Relaxed crystal structures

SrRh4Sb12 (Im-3), relaxed in r2SCAN:
{"group": "Im-3", "cell": {"a": 9.401}, "sites": [["Sr", "2a", 0, 0, 0], ["Rh", "8c", 0.25, 0.25, 0.25], ["Sb", "24g", 0, 0.1562, 0.3411]]}

SrRu4Sb12 (Im-3), relaxed in r2SCAN:
{"group": "Im-3", "cell": {"a": 9.355}, "sites": [["Sr", "2a", 0, 0, 0], ["Ru", "8c", 0.25, 0.25, 0.25], ["Sb", "24g", 0, 0.1586, 0.3433]]}

BaOs4Sb12 (Im-3), relaxed in r2SCAN:
{"group": "Im-3", "cell": {"a": 9.402}, "sites": [["Ba", "2a", 0, 0, 0], ["Os", "8c", 0.25, 0.25, 0.25], ["Sb", "24g", 0, 0.1586, 0.3433]]}

CaRh4Bi12 (Im-3), relaxed in r2SCAN:
{"group": "Im-3", "cell": {"a": 9.769}, "sites": [["Ca", "2a", 0, 0, 0], ["Rh", "8c", 0.25, 0.25, 0.25], ["Bi", "24g", 0, 0.1584, 0.3342]]}

CaRu4Bi12 (Im-3), relaxed in r2SCAN:
{"group": "Im-3", "cell": {"a": 9.728}, "sites": [["Ca", "2a", 0, 0, 0], ["Ru", "8c", 0.25, 0.25, 0.25], ["Bi", "24g", 0, 0.1601, 0.3351]]}

Co4SnSb12 (Im-3), relaxed in r2SCAN:
{"group": "Im-3", "cell": {"a": 9.137}, "sites": [["Co", "8c", 0.25, 0.25, 0.25], ["Sn", "2a", 0, 0, 0], ["Sb", "24g", 0, 0.1583, 0.3324]]}

Rh8Sb23 (Pm), no spin, relaxed in r2SCAN:
{"group": "Pm", "cell": {"a": 9.262, "b": 9.259, "c": 9.35, "beta": 90.24}, "sites": [["Rh", "2c", 0, 0.2442, 0], ["Rh", "2c", 0.0035, 0.2517, 0.504], ["Rh", "2c", 0.5005, 0.2523, 0.0033], ["Rh", "2c", 0.5035, 0.2493, 0.5023], ["Sb", "1a", 0.5953, 0, 0.9148], ["Sb", "1a", 0.5994, 0, 0.5954], ["Sb", "1a", 0.9077, 0, 0.9116], ["Sb", "1a", 0.9085, 0, 0.5907], ["Sb", "1b", 0.1102, 0.5, 0.4554], ["Sb", "1b", 0.364, 0.5, 0.0845], ["Sb", "1b", 0.4096, 0.5, 0.4039], ["Sb", "2c", 0.0941, 0.1587, 0.2516], ["Sb", "2c", 0.2513, 0.1601, 0.9058], ["Sb", "2c", 0.2543, 0.1592, 0.5987], ["Sb", "2c", 0.4137, 0.156, 0.2518], ["Sb", "2c", 0.5883, 0.3457, 0.7534], ["Sb", "2c", 0.7524, 0.3416, 0.0978], ["Sb", "2c", 0.7527, 0.3401, 0.4052], ["Sb", "2c", 0.9084, 0.3448, 0.7547]]}

LaRu4Sb12 (Im-3), relaxed in r2SCAN:
{"group": "Im-3", "cell": {"a": 9.337}, "sites": [["La", "2a", 0, 0, 0], ["Ru", "8c", 0.25, 0.25, 0.25], ["Sb", "24g", 0, 0.1582, 0.3413]]}

LaRu4Sb12 (Im-3), relaxed in PBEsol:
{"group": "Im-3", "cell": {"a": 9.267}, "sites": [["La", "2a", 0, 0, 0], ["Ru", "8c", 0.25, 0.25, 0.25], ["Sb", "24g", 0, 0.1586, 0.3407]]}
